Relaxed structures from a DFT study of Mo substituting for Si at the (114)[1-10] symmetric tilt grain boundary in C11b MoSi2

They can include metastable forms and reference structures, such as a clean host or a free molecule. Learned potentials proposed many of the starting structures, and made any amorphous part.

A periodic cell (49 Mo and 95 Si atoms), relaxed in r2SCAN with the first 24 atoms held:
144
Lattice="6.792 -5.9819 0 6.792 5.9819 0 0 0 24.0344" pbc="T T T"
Si 7.597 -3.349 0.242
Si 5.333 2.633 0.242
Si 9.861 2.633 0.242
Mo 2.32 -0.952 0.492
Mo 6.848 -0.952 0.492
Mo 11.376 -0.952 0.492
Si 2.655 1.518 0.981
Si 7.183 1.518 0.981
Si 11.711 1.518 0.981
Si 4.716 -1.73 1.651
Si 9.244 -1.73 1.651
Si 6.98 4.252 1.651
Si 2.054 0.121 22.04
Si 6.582 0.121 22.04
Si 11.11 0.121 22.04
Si 6.552 -2.538 22.349
Si 4.288 3.444 22.349
Si 8.816 3.444 22.349
Mo 6.556 -5.119 22.925
Mo 4.292 0.863 22.925
Mo 8.82 0.863 22.925
Si 4.53 -1.563 23.307
Si 9.058 -1.563 23.307
Si 6.794 4.419 23.307
Mo 7.051 -5.205 2.061
Mo 4.788 0.776 2.061
Mo 9.315 0.776 2.062
Si 6.975 -2.64 2.555
Si 4.712 3.342 2.554
Si 9.239 3.341 2.554
Si 2.496 -0.058 3.002
Si 7.024 -0.057 3.005
Si 11.552 -0.057 3.004
Mo 4.749 -3.484 3.508
Mo 9.277 -3.484 3.507
Mo 7.013 2.498 3.508
Si 4.757 -0.912 4.047
Si 9.285 -0.911 4.047
Si 7.021 5.071 4.046
Si 7.015 -4.341 4.484
Si 4.753 1.64 4.484
Si 9.28 1.639 4.486
Mo 2.5 -1.784 4.987
Mo 7.028 -1.783 4.991
Mo 11.555 -1.783 4.988
Si 2.499 0.77 5.493
Si 7.026 0.773 5.501
Si 11.552 0.773 5.501
Si 4.763 -2.637 5.97
Si 9.292 -2.638 5.966
Si 7.028 3.342 5.966
Mo 0.241 -0.072 6.461
Mo 4.769 -0.074 6.464
Mo 9.294 -0.073 6.466
Si 7.033 -3.492 6.992
Si 4.771 2.497 6.992
Si 9.296 2.494 6.996
Si 2.505 -0.919 7.459
Si 7.03 -0.919 7.469
Si 11.563 -0.914 7.462
Mo 2.504 1.625 7.943
Mo 7.03 1.622 7.957
Mo 11.564 1.627 7.956
Si 4.768 -1.768 8.467
Si 9.303 -1.764 8.457
Si 7.04 4.212 8.452
Si 7.044 -5.219 8.9
Si 4.781 0.761 8.897
Si 9.304 0.763 8.906
Mo 7.024 -2.658 9.436
Mo 4.771 3.339 9.403
Mo 9.287 3.325 9.401
Si 2.521 -0.145 9.996
Si 7.036 -0.126 10.022
Si 11.57 -0.146 10.013
Si 4.773 -3.465 10.332
Si 9.377 -3.496 10.289
Si 7.064 2.516 10.337
Mo 4.802 -0.881 10.894
Mo 9.332 -0.884 10.883
Mo 7.081 5.069 10.872
Si 6.738 -4.534 11.282
Si 4.577 1.544 11.272
Si 9.07 1.532 11.283
Si 7.99 -2.651 11.972
Si 3.724 -2.631 12.253
Si 6.007 3.369 12.255
Mo 2.306 0.927 12.425
Mo 11.259 0.936 12.522
Mo 6.753 0.952 12.517
Si 10.86 -1.568 13
Si 1.833 -1.513 13.019
Si 6.361 -1.498 13.075
Si 8.864 1.826 13.645
Si 6.652 -4.295 13.693
Si 4.413 1.65 13.675
Mo 4.235 -0.811 14.087
Mo 8.76 -0.675 14.069
Mo 6.438 5.148 14.102
Mo 9.011 -3.179 14.242
Si 4.352 -3.356 14.575
Si 6.606 2.632 14.585
Si 1.986 0.099 14.985
Si 11.07 0.081 15.04
Si 6.535 0.07 15.059
Mo 6.563 -2.488 15.527
Mo 8.83 3.506 15.534
Mo 4.344 3.473 15.582
Si 6.556 -5.077 16.069
Si 4.264 0.907 16.072
Si 8.829 0.934 16.072
Si 8.823 -1.657 16.499
Si 4.298 -1.643 16.518
Si 6.591 4.348 16.533
Mo 8.816 -4.193 16.984
Mo 6.558 1.781 17.023
Mo 11.088 1.787 17.019
Si 2.04 -0.766 17.521
Si 6.563 -0.779 17.529
Si 11.097 -0.773 17.535
Si 6.571 -3.35 17.994
Si 4.303 2.629 18.012
Si 8.829 2.635 18.002
Mo 4.299 0.068 18.493
Mo 8.831 0.063 18.479
Mo 13.363 0.071 18.498
Si 4.304 -2.507 19.026
Si 8.833 -2.508 19.021
Si 6.569 3.478 19.03
Si 2.041 0.907 19.488
Si 6.57 0.906 19.496
Si 11.098 0.906 19.495
Mo 2.048 -1.635 19.983
Mo 6.578 -1.634 19.979
Mo 11.099 -1.635 19.987
Si 6.577 -4.23 20.493
Si 4.312 1.75 20.495
Si 8.841 1.751 20.491
Si 4.307 -0.78 20.932
Si 8.835 -0.778 20.93
Si 6.573 5.203 20.933
Mo 4.325 -3.346 21.43
Mo 8.852 -3.346 21.428
Mo 6.588 2.635 21.432

A slab (49 Mo and 95 Si atoms, net moment 0.8 μB), relaxed in r2SCAN with the first 24 atoms held:
144
Lattice="6.792 -5.9819 0 6.792 5.9819 0 0 0 35.92" pbc="T T F"
Si 2.052 0.13 16.226
Si 6.58 0.13 16.226
Si 11.108 0.13 16.226
Si 6.548 -2.53 16.537
Si 4.284 3.452 16.537
Si 8.812 3.452 16.537
Mo 6.553 -5.111 17.121
Mo 4.289 0.871 17.121
Mo 8.817 0.871 17.121
Si 4.532 -1.551 17.494
Si 9.06 -1.551 17.494
Si 6.796 4.431 17.494
Si 7.612 -3.339 18.455
Si 5.348 2.643 18.455
Si 9.876 2.643 18.455
Mo 2.321 -0.945 18.718
Mo 6.849 -0.945 18.718
Mo 11.377 -0.945 18.718
Si 2.659 1.523 19.21
Si 7.187 1.523 19.21
Si 11.715 1.523 19.21
Si 4.719 -1.729 19.872
Si 9.247 -1.729 19.872
Si 6.983 4.253 19.872
Si 4.022 -2.664 6.495
Si 8.549 -2.664 6.495
Si 6.285 3.318 6.495
Mo 2.046 0.941 6.883
Mo 6.574 0.941 6.883
Mo 11.102 0.941 6.883
Si 1.989 -1.564 7.262
Si 6.517 -1.564 7.262
Si 11.045 -1.564 7.262
Si 6.567 -4.23 7.659
Si 4.303 1.752 7.659
Si 8.831 1.752 7.659
Mo 4.311 -0.801 8.267
Mo 8.839 -0.801 8.266
Mo 6.575 5.181 8.266
Si 4.335 -3.384 8.798
Si 8.863 -3.384 8.798
Si 6.599 2.598 8.798
Si 2.05 0.057 9.235
Si 6.578 0.057 9.235
Si 11.106 0.057 9.235
Mo 6.578 -2.504 9.715
Mo 4.314 3.478 9.715
Mo 8.842 3.478 9.715
Si 6.58 -5.055 10.209
Si 4.316 0.927 10.209
Si 8.844 0.928 10.209
Si 4.318 -1.641 10.687
Si 8.846 -1.641 10.687
Si 6.582 4.341 10.687
Mo 2.05 1.774 11.224
Mo 6.578 1.774 11.224
Mo 11.106 1.774 11.224
Si 2.052 -0.785 11.707
Si 6.58 -0.785 11.707
Si 11.108 -0.785 11.707
Si 6.58 -3.359 12.182
Si 4.316 2.623 12.182
Si 8.844 2.623 12.182
Mo 4.315 0.063 12.678
Mo 8.843 0.063 12.678
Mo 13.371 0.063 12.678
Si 4.314 -2.508 13.21
Si 8.842 -2.508 13.21
Si 6.578 3.474 13.21
Si 2.051 0.905 13.679
Si 6.579 0.905 13.679
Si 11.107 0.905 13.679
Mo 2.054 -1.634 14.178
Mo 6.582 -1.634 14.179
Mo 11.11 -1.634 14.178
Si 6.581 -4.227 14.678
Si 4.317 1.755 14.678
Si 8.845 1.755 14.678
Si 4.311 -0.773 15.113
Si 8.839 -0.773 15.113
Si 6.575 5.209 15.113
Mo 4.327 -3.341 15.626
Mo 8.855 -3.341 15.626
Mo 6.591 2.641 15.625
Mo 7.046 -5.2 20.29
Mo 4.778 0.782 20.282
Mo 9.31 0.784 20.281
Si 6.971 -2.635 20.779
Si 4.706 3.348 20.778
Si 9.236 3.351 20.786
Si 11.547 -0.051 21.234
Si 2.484 -0.049 21.24
Si 7.015 -0.047 21.235
Mo 4.743 -3.475 21.73
Mo 9.26 -3.475 21.735
Mo 7 2.509 21.73
Si 4.741 -0.907 22.268
Si 9.273 -0.903 22.268
Si 7.01 5.084 22.295
Si 7.003 -4.334 22.729
Si 4.735 1.648 22.707
Si 9.27 1.653 22.711
Mo 2.482 -1.767 23.22
Mo 7.011 -1.774 23.213
Mo 11.543 -1.773 23.206
Si 2.468 0.786 23.747
Si 7.008 0.796 23.721
Si 11.545 0.791 23.732
Si 4.75 -2.631 24.194
Si 9.264 -2.633 24.196
Si 7.015 3.354 24.21
Mo 0.221 -0.069 24.744
Mo 4.732 -0.058 24.682
Mo 9.281 -0.053 24.671
Si 4.736 2.497 25.217
Si 9.281 2.507 25.239
Si 7.011 -3.513 25.264
Si 2.454 -0.909 25.739
Si 7.014 -0.873 25.654
Si 11.55 -0.931 25.657
Mo 2.463 1.631 26.189
Mo 11.542 1.631 26.153
Mo 7.02 1.663 26.168
Si 4.727 -1.764 26.641
Si 9.29 -1.764 26.644
Si 7.008 4.222 26.726
Si 4.795 0.731 27.105
Si 9.246 0.757 27.142
Mo 7.014 -2.402 27.611
Mo 4.696 3.269 27.625
Mo 6.989 -4.989 27.701
Mo 9.367 3.265 27.718
Si 11.472 -0.243 28.058
Si 2.452 -0.201 28.297
Si 7.023 0.041 28.376
Si 4.947 -3.442 28.612
Si 6.982 2.49 28.599
Si 9.072 -3.467 28.657
Mo 4.776 -0.924 29.011
Mo 9.263 -0.925 28.995
Mo 6.874 4.996 29.085
Si 4.362 1.442 29.376
Si 9.713 1.421 29.513
Si 12.101 0.742 30.224

A slab (48 Mo and 96 Si atoms, net moment 0.8 μB), relaxed in r2SCAN with the first 24 atoms held:
144
Lattice="6.792 -5.9819 0 6.792 5.9819 0 0 0 35.92" pbc="T T F"
Si 2.052 0.13 16.226
Si 6.58 0.13 16.226
Si 11.108 0.13 16.226
Si 6.548 -2.53 16.537
Si 4.284 3.452 16.537
Si 8.812 3.452 16.537
Mo 6.553 -5.111 17.121
Mo 4.289 0.871 17.121
Mo 8.817 0.871 17.121
Si 4.532 -1.551 17.494
Si 9.06 -1.551 17.494
Si 6.796 4.431 17.494
Si 7.612 -3.339 18.455
Si 5.348 2.643 18.455
Si 9.876 2.643 18.455
Mo 2.321 -0.945 18.718
Mo 6.849 -0.945 18.718
Mo 11.377 -0.945 18.718
Si 2.659 1.523 19.21
Si 7.187 1.523 19.21
Si 11.715 1.523 19.21
Si 4.719 -1.729 19.872
Si 9.247 -1.729 19.872
Si 6.983 4.253 19.872
Si 4.021 -2.664 6.495
Si 8.549 -2.664 6.495
Si 6.285 3.318 6.495
Mo 2.046 0.941 6.883
Mo 6.574 0.941 6.883
Mo 11.102 0.941 6.883
Si 1.989 -1.564 7.262
Si 6.517 -1.564 7.262
Si 11.045 -1.564 7.262
Si 6.567 -4.23 7.659
Si 4.303 1.752 7.659
Si 8.831 1.752 7.659
Mo 4.311 -0.801 8.266
Mo 8.839 -0.801 8.266
Mo 6.575 5.181 8.266
Si 4.335 -3.384 8.798
Si 8.863 -3.384 8.798
Si 6.599 2.598 8.798
Si 2.05 0.057 9.235
Si 6.578 0.057 9.235
Si 11.106 0.057 9.235
Mo 6.579 -2.504 9.714
Mo 4.315 3.478 9.714
Mo 8.843 3.478 9.714
Si 6.58 -5.054 10.209
Si 4.316 0.927 10.209
Si 8.844 0.928 10.209
Si 4.318 -1.641 10.687
Si 8.846 -1.641 10.687
Si 6.582 4.341 10.687
Mo 2.05 1.774 11.224
Mo 6.579 1.774 11.224
Mo 11.107 1.774 11.224
Si 2.053 -0.785 11.707
Si 6.581 -0.785 11.706
Si 11.109 -0.785 11.707
Si 6.58 -3.359 12.182
Si 4.316 2.623 12.182
Si 8.844 2.623 12.182
Mo 4.315 0.063 12.678
Mo 8.843 0.063 12.678
Mo 13.371 0.063 12.678
Si 4.314 -2.508 13.21
Si 8.842 -2.508 13.21
Si 6.578 3.474 13.21
Si 2.051 0.905 13.679
Si 6.579 0.905 13.679
Si 11.107 0.905 13.679
Mo 2.054 -1.634 14.178
Mo 6.582 -1.634 14.178
Mo 11.11 -1.634 14.178
Si 6.581 -4.227 14.678
Si 4.317 1.755 14.678
Si 8.845 1.755 14.678
Si 4.311 -0.773 15.113
Si 8.839 -0.773 15.113
Si 6.575 5.209 15.113
Mo 4.327 -3.341 15.626
Mo 8.855 -3.341 15.625
Mo 6.591 2.641 15.626
Mo 7.046 -5.2 20.282
Mo 4.782 0.782 20.282
Mo 9.308 0.784 20.282
Si 6.971 -2.633 20.782
Si 4.708 3.345 20.776
Si 9.234 3.349 20.785
Si 2.487 -0.049 21.237
Si 7.016 -0.045 21.241
Si 11.544 -0.049 21.232
Mo 4.737 -3.476 21.727
Mo 9.268 -3.477 21.729
Mo 7.002 2.509 21.738
Si 4.744 -0.907 22.273
Si 9.27 -0.903 22.273
Si 7.011 5.082 22.281
Si 7.005 -4.333 22.716
Si 4.741 1.644 22.711
Si 9.266 1.648 22.718
Mo 2.485 -1.771 23.22
Mo 7.013 -1.77 23.207
Mo 11.542 -1.778 23.202
Si 2.479 0.782 23.737
Si 11.537 0.789 23.725
Si 7.01 0.789 23.754
Si 4.746 -2.629 24.195
Si 9.267 -2.633 24.195
Si 7.018 3.352 24.213
Mo 0.225 -0.059 24.695
Mo 4.751 -0.063 24.691
Mo 9.268 -0.062 24.686
Si 7.005 -3.476 25.232
Si 4.75 2.492 25.217
Si 9.27 2.509 25.248
Si 11.545 -0.941 25.629
Si 2.471 -0.898 25.738
Si 7.013 -0.908 25.729
Mo 11.529 1.641 26.146
Mo 2.479 1.643 26.177
Mo 7.024 1.654 26.234
Si 4.753 -1.799 26.666
Si 9.278 -1.784 26.681
Si 7.015 4.246 26.709
Si 4.672 0.719 27.105
Si 7.026 -5.124 27.241
Si 9.281 0.775 27.151
Mo 7.004 -2.601 27.617
Mo 4.745 3.311 27.592
Mo 9.323 3.328 27.694
Si 11.539 -0.173 27.964
Si 2.449 -0.054 28.34
Si 7.073 -0.123 28.293
Si 9.267 -3.456 28.612
Si 4.823 -3.501 28.68
Si 7.055 2.739 28.71
Mo 4.762 -0.939 29.009
Mo 9.371 -0.874 29.049
Mo 6.871 5.175 29.054
Si 5.174 1.427 29.332
Si 9.374 1.505 29.502
Si 11.554 0.45 30.208

A slab (49 Mo and 95 Si atoms, net moment 2.6 μB), relaxed in r2SCAN with the first 24 atoms held:
144
Lattice="6.792 -5.9819 0 6.792 5.9819 0 0 0 35.92" pbc="T T F"
Si 2.052 0.13 16.226
Si 6.58 0.13 16.226
Si 11.108 0.13 16.226
Si 6.548 -2.53 16.537
Si 4.284 3.452 16.537
Si 8.812 3.452 16.537
Mo 6.553 -5.111 17.121
Mo 4.289 0.871 17.121
Mo 8.817 0.871 17.121
Si 4.532 -1.551 17.494
Si 9.06 -1.551 17.494
Si 6.796 4.431 17.494
Si 7.612 -3.339 18.455
Si 5.348 2.643 18.455
Si 9.876 2.643 18.455
Mo 2.321 -0.945 18.718
Mo 6.849 -0.945 18.718
Mo 11.377 -0.945 18.718
Si 2.659 1.523 19.21
Si 7.187 1.523 19.21
Si 11.715 1.523 19.21
Si 4.719 -1.729 19.872
Si 9.247 -1.729 19.872
Si 6.983 4.253 19.872
Si 4.021 -2.664 6.495
Si 8.549 -2.664 6.495
Si 6.285 3.318 6.495
Mo 2.046 0.941 6.883
Mo 6.574 0.941 6.883
Mo 11.102 0.941 6.883
Si 1.989 -1.564 7.262
Si 6.517 -1.564 7.262
Si 11.044 -1.564 7.262
Si 6.567 -4.231 7.659
Si 4.303 1.751 7.66
Si 8.831 1.751 7.66
Mo 4.311 -0.801 8.267
Mo 8.839 -0.801 8.267
Mo 6.575 5.181 8.267
Si 4.335 -3.384 8.798
Si 8.863 -3.384 8.798
Si 6.599 2.597 8.798
Si 2.05 0.057 9.235
Si 6.578 0.057 9.235
Si 11.106 0.057 9.235
Mo 6.578 -2.504 9.715
Mo 4.314 3.478 9.714
Mo 8.842 3.478 9.715
Si 6.58 -5.055 10.209
Si 4.316 0.927 10.209
Si 8.844 0.927 10.209
Si 4.318 -1.641 10.687
Si 8.846 -1.641 10.687
Si 6.582 4.341 10.687
Mo 2.05 1.774 11.224
Mo 6.578 1.774 11.224
Mo 11.106 1.774 11.224
Si 2.052 -0.785 11.707
Si 6.58 -0.785 11.707
Si 11.108 -0.785 11.707
Si 6.58 -3.359 12.182
Si 4.316 2.623 12.182
Si 8.844 2.623 12.182
Mo 4.315 0.063 12.678
Mo 8.843 0.063 12.678
Mo 13.371 0.063 12.678
Si 4.314 -2.508 13.21
Si 8.842 -2.508 13.21
Si 6.578 3.474 13.21
Si 2.051 0.905 13.679
Si 6.579 0.905 13.679
Si 11.107 0.905 13.679
Mo 2.054 -1.634 14.178
Mo 6.582 -1.634 14.178
Mo 11.11 -1.634 14.178
Si 6.581 -4.227 14.678
Si 4.317 1.755 14.678
Si 8.845 1.755 14.678
Si 4.311 -0.773 15.113
Si 8.839 -0.773 15.113
Si 6.575 5.208 15.113
Mo 4.327 -3.342 15.626
Mo 8.855 -3.342 15.626
Mo 6.59 2.64 15.626
Mo 7.044 -5.199 20.285
Mo 4.783 0.783 20.286
Mo 9.31 0.784 20.288
Si 6.969 -2.632 20.78
Si 4.709 3.35 20.78
Si 9.235 3.347 20.779
Si 2.488 -0.051 21.229
Si 7.016 -0.045 21.237
Si 11.544 -0.045 21.236
Mo 4.737 -3.472 21.738
Mo 9.266 -3.473 21.728
Mo 7.003 2.51 21.738
Si 4.746 -0.9 22.276
Si 9.273 -0.901 22.271
Si 7.008 5.082 22.276
Si 7.001 -4.33 22.712
Si 9.267 1.647 22.718
Si 4.741 1.652 22.713
Mo 2.485 -1.777 23.214
Mo 7.012 -1.766 23.217
Mo 11.542 -1.766 23.218
Si 2.479 0.775 23.713
Si 7.008 0.79 23.747
Si 11.537 0.789 23.745
Si 4.748 -2.626 24.202
Si 9.274 -2.629 24.186
Si 7.008 3.356 24.203
Mo 0.218 -0.056 24.691
Mo 4.746 -0.057 24.691
Mo 9.275 -0.066 24.699
Si 7.007 -3.474 25.213
Si 4.748 2.507 25.215
Si 9.273 2.502 25.239
Si 2.48 -0.911 25.673
Si 7.004 -0.893 25.715
Si 11.543 -0.896 25.714
Mo 2.482 1.65 26.136
Mo 6.999 1.658 26.219
Mo 11.549 1.655 26.218
Si 4.744 -1.764 26.698
Si 9.274 -1.813 26.692
Si 7.011 4.218 26.702
Si 9.282 0.741 27.12
Si 7.043 -5.169 27.182
Si 4.711 0.811 27.179
Mo 9.274 3.304 27.646
Mo 7.043 -2.626 27.657
Mo 4.71 3.349 27.665
Si 2.482 -0.193 28.098
Si 6.984 -0.074 28.268
Si 11.562 -0.076 28.269
Si 4.753 -3.371 28.686
Si 6.992 2.615 28.699
Mo 9.25 -3.715 28.811
Mo 9.275 -0.99 29.017
Mo 4.687 -0.833 29.022
Mo 7.067 5.154 29.021
Si 9.204 1.414 29.428
Si 6.842 -4.381 29.587
Si 4.88 1.591 29.573

A slab (49 Mo and 95 Si atoms, net moment 0.8 μB), relaxed in r2SCAN with the first 24 atoms held:
144
Lattice="6.792 -5.9819 0 6.792 5.9819 0 0 0 35.92" pbc="T T F"
Si 2.052 0.13 16.226
Si 6.58 0.13 16.226
Si 11.108 0.13 16.226
Si 6.548 -2.53 16.537
Si 4.284 3.452 16.537
Si 8.812 3.452 16.537
Mo 6.553 -5.111 17.121
Mo 4.289 0.871 17.121
Mo 8.817 0.871 17.121
Si 4.532 -1.551 17.494
Si 9.06 -1.551 17.494
Si 6.796 4.431 17.494
Si 7.612 -3.339 18.455
Si 5.348 2.643 18.455
Si 9.876 2.643 18.455
Mo 2.321 -0.945 18.718
Mo 6.849 -0.945 18.718
Mo 11.377 -0.945 18.718
Si 2.659 1.523 19.21
Si 7.187 1.523 19.21
Si 11.715 1.523 19.21
Si 4.719 -1.729 19.872
Si 9.247 -1.729 19.872
Si 6.983 4.253 19.872
Si 4.022 -2.664 6.495
Si 8.549 -2.664 6.495
Si 6.285 3.318 6.495
Mo 2.046 0.941 6.883
Mo 6.574 0.941 6.883
Mo 11.102 0.941 6.883
Si 1.989 -1.564 7.262
Si 6.517 -1.564 7.262
Si 11.045 -1.564 7.262
Si 6.567 -4.23 7.659
Si 4.303 1.751 7.659
Si 8.831 1.752 7.66
Mo 4.311 -0.801 8.267
Mo 8.839 -0.801 8.267
Mo 6.575 5.181 8.267
Si 4.335 -3.384 8.798
Si 8.863 -3.384 8.798
Si 6.599 2.598 8.798
Si 2.05 0.057 9.235
Si 6.578 0.057 9.235
Si 11.106 0.057 9.235
Mo 6.578 -2.504 9.715
Mo 4.314 3.478 9.715
Mo 8.842 3.478 9.715
Si 6.58 -5.055 10.209
Si 4.316 0.927 10.209
Si 8.844 0.927 10.209
Si 4.318 -1.641 10.687
Si 8.846 -1.641 10.687
Si 6.582 4.341 10.687
Mo 2.05 1.774 11.224
Mo 6.578 1.774 11.224
Mo 11.106 1.774 11.224
Si 2.053 -0.785 11.707
Si 6.58 -0.785 11.707
Si 11.108 -0.785 11.707
Si 6.58 -3.359 12.182
Si 4.316 2.623 12.182
Si 8.844 2.623 12.182
Mo 4.315 0.063 12.678
Mo 8.843 0.063 12.678
Mo 13.371 0.063 12.678
Si 4.314 -2.508 13.21
Si 8.842 -2.508 13.21
Si 6.578 3.474 13.21
Si 2.051 0.905 13.679
Si 6.579 0.905 13.679
Si 11.107 0.905 13.679
Mo 2.054 -1.634 14.178
Mo 6.582 -1.634 14.178
Mo 11.11 -1.634 14.178
Si 6.581 -4.227 14.678
Si 4.317 1.755 14.678
Si 8.845 1.755 14.678
Si 4.311 -0.773 15.113
Si 8.839 -0.773 15.113
Si 6.575 5.209 15.113
Mo 4.327 -3.341 15.626
Mo 8.855 -3.341 15.626
Mo 6.591 2.64 15.626
Mo 7.046 -5.2 20.286
Mo 4.781 0.783 20.283
Mo 9.31 0.784 20.284
Si 6.971 -2.633 20.783
Si 4.707 3.348 20.782
Si 9.235 3.348 20.782
Si 2.488 -0.049 21.236
Si 7.016 -0.048 21.234
Si 11.544 -0.049 21.236
Mo 4.74 -3.475 21.733
Mo 9.265 -3.475 21.734
Mo 7.002 2.506 21.733
Si 4.742 -0.904 22.271
Si 9.276 -0.904 22.271
Si 7.009 5.078 22.279
Si 7.003 -4.335 22.715
Si 4.737 1.65 22.713
Si 9.269 1.65 22.713
Mo 2.488 -1.771 23.216
Mo 7.013 -1.769 23.213
Mo 11.538 -1.771 23.216
Si 2.475 0.786 23.736
Si 7.008 0.775 23.724
Si 11.541 0.786 23.737
Si 4.742 -2.627 24.198
Si 9.277 -2.627 24.199
Si 7.01 3.357 24.203
Mo 0.219 -0.058 24.698
Mo 4.729 -0.065 24.686
Mo 9.291 -0.065 24.686
Si 7.009 -3.465 25.23
Si 4.758 2.508 25.238
Si 9.261 2.507 25.238
Si 2.465 -0.914 25.72
Si 7.008 -0.888 25.73
Si 11.552 -0.913 25.72
Mo 7.009 1.617 26.133
Mo 2.479 1.652 26.191
Mo 11.539 1.652 26.19
Si 4.731 -1.779 26.679
Si 9.29 -1.78 26.679
Si 7.01 4.198 26.722
Si 7.01 -5.187 27.144
Si 4.69 0.755 27.126
Si 9.327 0.755 27.126
Mo 7.01 -2.548 27.649
Mo 4.784 3.32 27.696
Mo 9.238 3.32 27.697
Si 2.473 -0.054 28.256
Si 11.544 -0.055 28.255
Mo 7.007 0.292 28.386
Si 4.749 -3.431 28.635
Si 9.268 -3.432 28.637
Mo 4.764 -0.899 29.015
Mo 9.249 -0.901 29.014
Si 7.01 2.737 29.108
Mo 7.007 5.144 29.054
Si 7.002 -4.384 29.477
Si 4.906 1.479 29.525
Si 9.109 1.478 29.525

A slab (49 Mo and 95 Si atoms, net moment 0.4 μB), relaxed in r2SCAN with the first 24 atoms held:
144
Lattice="6.792 -5.9819 0 6.792 5.9819 0 0 0 35.92" pbc="T T F"
Si 2.052 0.13 16.226
Si 6.58 0.13 16.226
Si 11.108 0.13 16.226
Si 6.548 -2.53 16.537
Si 4.284 3.452 16.537
Si 8.812 3.452 16.537
Mo 6.553 -5.111 17.121
Mo 4.289 0.871 17.121
Mo 8.817 0.871 17.121
Si 4.532 -1.551 17.494
Si 9.06 -1.551 17.494
Si 6.796 4.431 17.494
Si 7.612 -3.339 18.455
Si 5.348 2.643 18.455
Si 9.876 2.643 18.455
Mo 2.321 -0.945 18.718
Mo 6.849 -0.945 18.718
Mo 11.377 -0.945 18.718
Si 2.659 1.523 19.21
Si 7.187 1.523 19.21
Si 11.715 1.523 19.21
Si 4.719 -1.729 19.872
Si 9.247 -1.729 19.872
Si 6.983 4.253 19.872
Si 4.056 -2.68 6.529
Si 6.326 3.266 6.498
Mo 2.036 0.925 6.905
Mo 6.59 0.889 6.915
Mo 11.08 0.914 6.908
Si 1.996 -1.509 7.24
Si 6.607 -1.648 7.292
Si 11.037 -1.612 7.277
Si 6.571 -4.213 7.649
Si 4.303 1.744 7.682
Si 8.829 1.741 7.653
Mo 4.339 -0.815 8.266
Mo 8.838 -0.769 8.293
Mo 6.548 5.164 8.259
Si 8.834 -3.305 8.66
Si 4.35 -3.409 8.811
Si 6.592 2.578 8.8
Si 11.106 0.04 9.25
Si 2.054 0.079 9.22
Si 6.574 0.032 9.258
Mo 6.57 -2.515 9.738
Mo 4.323 3.471 9.73
Mo 8.841 3.484 9.7
Si 6.586 -5.055 10.2
Si 4.309 0.929 10.203
Si 8.846 0.913 10.21
Si 8.845 -1.655 10.681
Si 4.317 -1.644 10.688
Si 6.578 4.336 10.685
Mo 2.05 1.773 11.211
Mo 6.584 1.767 11.228
Mo 11.101 1.77 11.23
Si 2.051 -0.787 11.7
Si 6.584 -0.794 11.711
Si 11.105 -0.79 11.708
Si 6.581 -3.365 12.184
Si 4.315 2.618 12.181
Si 8.844 2.623 12.177
Mo 4.315 0.061 12.679
Mo 8.844 0.061 12.686
Mo 13.371 0.061 12.678
Si 4.315 -2.51 13.211
Si 8.842 -2.508 13.205
Si 6.577 3.473 13.209
Si 2.051 0.909 13.667
Si 6.579 0.902 13.681
Si 11.106 0.902 13.681
Mo 2.054 -1.633 14.178
Mo 6.581 -1.637 14.184
Mo 11.111 -1.636 14.182
Si 6.582 -4.228 14.678
Si 4.316 1.754 14.677
Si 8.845 1.756 14.677
Si 4.31 -0.773 15.112
Si 8.84 -0.774 15.114
Si 6.577 5.209 15.112
Mo 4.326 -3.342 15.63
Mo 8.855 -3.342 15.626
Mo 6.591 2.64 15.628
Mo 7.046 -5.201 20.283
Mo 4.781 0.784 20.285
Mo 9.311 0.784 20.285
Si 6.971 -2.632 20.778
Si 4.708 3.35 20.784
Si 9.236 3.35 20.784
Si 2.489 -0.048 21.238
Si 7.016 -0.046 21.234
Si 11.544 -0.048 21.237
Mo 4.74 -3.475 21.734
Mo 9.266 -3.474 21.733
Mo 7.003 2.507 21.734
Si 4.743 -0.902 22.271
Si 9.275 -0.902 22.271
Si 7.009 5.078 22.279
Si 7.003 -4.34 22.698
Si 4.738 1.653 22.715
Si 9.27 1.653 22.715
Mo 2.487 -1.769 23.219
Mo 7.014 -1.768 23.207
Mo 11.54 -1.769 23.219
Si 2.479 0.792 23.745
Si 7.009 0.794 23.736
Si 11.538 0.792 23.745
Si 4.744 -2.619 24.201
Si 9.277 -2.62 24.2
Si 7.011 3.353 24.202
Mo 0.219 -0.065 24.696
Mo 4.741 -0.054 24.691
Mo 9.281 -0.055 24.691
Si 7.01 -3.523 25.146
Si 4.735 2.518 25.244
Si 9.286 2.518 25.245
Si 2.479 -0.893 25.725
Si 7.009 -0.883 25.695
Si 11.54 -0.893 25.724
Mo 2.468 1.657 26.208
Mo 7.011 1.66 26.178
Mo 11.552 1.656 26.208
Si 4.747 -1.784 26.667
Si 9.274 -1.783 26.666
Si 7.01 4.205 26.685
Si 4.757 0.774 27.113
Si 9.263 0.774 27.112
Si 7.01 -5.198 27.19
Mo 7.011 -2.644 27.58
Mo 4.727 3.343 27.672
Mo 9.295 3.342 27.673
Si 2.459 -0.048 28.324
Si 11.562 -0.049 28.324
Si 7.011 0.069 28.384
Si 7.011 2.543 28.689
Si 4.754 -3.447 28.759
Si 9.269 -3.448 28.76
Mo 4.816 -0.931 29.016
Mo 9.204 -0.933 29.016
Mo 7.009 5.035 29.012
Si 4.765 1.461 29.441
Si 9.255 1.458 29.441
Si 7.008 -4.638 29.757
Mo 7.012 -2.253 29.929
